Relaxed surfaces of PbAs2Po4 (C2/m)

Miller indices refer to the conventional cell with roughly a = 15.2 Å, b = 4.3 Å, c = 7.3 Å, beta = 97.9°. A slab's termination, or an adsorbate's site, needn't be the most stable one. Unless it was free, the lattice is the bulk crystal's, which may come from another functional.

A (100) slab (4 As, 2 Pb and 8 Po atoms), relaxed in r2SCAN+rVV10:
14
Lattice="4.2716 0 0 0 7.2479 0 0 0 28.499" pbc="T T F"
As 0 4.527 7.539
Po 0 7.147 8.171
Po 2.136 3.417 9.015
Pb 2.136 6.425 10.432
Po 2.136 1.71 12.41
Po 0 5.06 12.582
As 0 0.323 13.832
As 2.136 4.119 14.667
Po 2.136 6.63 15.917
Po 0 2.732 16.089
Pb 0 5.265 18.067
Po 0 1.025 19.484
Po 2.136 4.543 20.328
As 2.136 7.163 20.96

A (20-1) slab (6 As, 3 Pb and 12 Po atoms), relaxed in r2SCAN+rVV10:
21
Lattice="4.2716 0 0 2.1358 9.797 0 0 0 30.1306" pbc="T T F"
Po 4.268 8.923 7.26
As 4.27 6.513 8.534
Po 4.272 3.086 8.71
Pb 4.27 0.012 9.383
Po 2.135 6.586 10.384
As 2.135 3.282 10.645
Po 2.132 0.736 11.849
Po 4.272 4.303 12.739
As 4.274 1.668 13.884
Po 2.138 8.291 14.269
Pb 2.136 5.127 15.065
Po 2.134 1.963 15.861
As 4.269 8.586 16.247
Po 4.271 5.951 17.392
Po 2.139 9.518 18.281
As 2.137 6.972 19.485
Po 2.137 3.668 19.746
Pb 2.138 0.445 20.748
Po 4.272 7.168 21.421
As 4.273 3.741 21.596
Po 4.275 1.331 22.871

A (001) slab (4 As, 2 Pb and 8 Po atoms), relaxed in r2SCAN+rVV10:
14
Lattice="4.2716 0 0 2.1358 7.5504 0 0 0 27.3512" pbc="T T F"
Po 4.269 2.406 7.312
As 2.131 3.953 8.398
Po 4.264 6.302 9.135
Pb 4.264 0.861 10.121
Po 2.131 3.246 11.054
As 4.273 5.379 11.831
Po 2.135 6.948 13.045
Po 4.273 3.296 14.306
As 2.135 4.866 15.52
Po 4.276 6.998 16.297
Pb 4.279 1.833 17.23
Po 2.143 3.943 18.216
As 4.276 6.291 18.953
Po 4.274 0.288 20.039

A (10-1) slab (8 As, 4 Pb and 16 Po atoms), relaxed in r2SCAN+rVV10:
28
Lattice="4.2716 0 0 0 15.9201 0 0 0 28.4248" pbc="T T F"
Po 0 2.599 7.309
Po 2.136 14.314 7.278
As 2.136 3.474 9.025
Pb 0 15.864 8.962
As 2.136 12.427 9.262
Po 0 5.192 10.671
Po 2.136 9.303 10.684
Po 2.136 1.583 11.026
Po 0 13.109 10.987
As 0 10.225 12.396
Pb 2.136 6.695 12.536
As 0 3.147 12.657
Po 2.136 11.943 13.947
Po 0 0.254 13.989
Po 2.136 4.034 14.436
Po 0 8.265 14.478
As 2.136 1.141 15.768
Pb 0 13.513 15.889
As 2.136 9.983 16.029
Po 0 2.705 17.399
Po 2.136 7.099 17.438
Po 0 10.905 17.74
Po 2.136 15.016 17.753
As 0 7.782 19.163
As 0 0.814 19.4
Pb 2.136 4.344 19.463
Po 2.136 1.689 21.116
Po 0 5.894 21.147

A (40-1) slab (8 As, 4 Pb and 16 Po atoms), relaxed in r2SCAN+rVV10 with the first 14 atoms held:
28
Lattice="4.2716 0 0 2.1358 15.4926 0 0 0 29.8334" pbc="T T F"
As 2.136 9.091 11.904
Po 2.136 6.273 12.108
Po 2.136 12.263 12.817
Pb 0 0 13.164
Po 4.272 3.229 13.511
Po 4.272 9.22 14.22
As 4.272 6.402 14.424
As 2.136 2.747 15.409
Po 4.272 15.421 15.613
Po 2.136 5.919 16.323
Pb 2.136 9.149 16.669
Po 2.136 12.378 17.016
Po 4.272 2.876 17.725
As 4.272 0.058 17.929
Po 2.136 6.083 7.259
As 2.136 3.469 7.831
Po 4.271 3.103 9.64
Pb 4.271 6.423 9.595
Po 4.271 9.585 10.03
Po 2.136 0.075 10.784
As 4.271 12.864 11.068
As 4.272 11.778 18.766
Po 4.271 9.074 19.049
Po 4.272 15.056 19.803
Pb 2.136 2.726 20.239
Po 2.136 6.046 20.194
As 4.272 5.679 22.003
Po 4.272 3.065 22.575
